Relaxed crystal structures

Cs3PdH4F (P4/mmm), relaxed in r2SCAN+rVV10:
{"group": "P4/mmm", "cell": {"a": 5.906, "c": 5.604}, "sites": [["F", "1a", 0, 0, 0], ["Cs", "1b", 0, 0, 0.5], ["Cs", "2f", 0, 0.5, 0], ["Pd", "1d", 0.5, 0.5, 0.5], ["H", "4o", 0.2219, 0.5, 0.5]]}

Cs3NiH4F (P4/mmm), relaxed in r2SCAN+rVV10:
{"group": "P4/mmm", "cell": {"a": 5.828, "c": 5.566}, "sites": [["F", "1a", 0, 0, 0], ["Cs", "1b", 0, 0, 0.5], ["Cs", "2f", 0, 0.5, 0], ["Ni", "1d", 0.5, 0.5, 0.5], ["H", "4o", 0.2388, 0.5, 0.5]]}

Cs2ZrH4F2 (I4/mmm), relaxed in r2SCAN+rVV10:
{"group": "I4/mmm", "cell": {"a": 6.481, "c": 9.366}, "sites": [["Zr", "2a", 0, 0, 0], ["Cs", "4d", 0, 0.5, 0.25], ["F", "4e", 0, 0, 0.212], ["H", "8h", 0.2179, 0.2179, 0]]}

Cs2(NH2)F (Cm), relaxed in r2SCAN+rVV10:
{"group": "Cm", "cell": {"a": 7.536, "b": 4.162, "c": 8.165, "beta": 105.3}, "sites": [["F", "2a", 0, 0, 0], ["Cs", "2a", 0.722, 0, 0.2085], ["Cs", "2a", 0.2614, 0, 0.7786], ["N", "2a", 0.5345, 0, 0.5103], ["H", "4b", 0.4485, 0.1904, 0.511]]}

Cs3Ca2H4F3 (I4/mmm), relaxed in r2SCAN+rVV10:
{"group": "I4/mmm", "cell": {"a": 4.499, "c": 23.893}, "sites": [["Cs", "2b", 0, 0, 0.5], ["Cs", "4e", 0, 0, 0.3106], ["Ca", "4e", 0, 0, 0.0949], ["F", "2a", 0, 0, 0], ["F", "4e", 0, 0, 0.1878], ["H", "8g", 0, 0.5, 0.0953]]}

Cs2(NH2)F (Cm), relaxed in r2SCAN:
{"group": "Cm", "cell": {"a": 7.686, "b": 4.245, "c": 8.179, "beta": 105.16}, "sites": [["F", "2a", 0, 0, 0], ["Cs", "2a", 0.7164, 0, 0.2011], ["Cs", "2a", 0.2628, 0, 0.7718], ["N", "2a", 0.5418, 0, 0.5129], ["H", "4b", 0.4554, 0.1868, 0.5027]]}
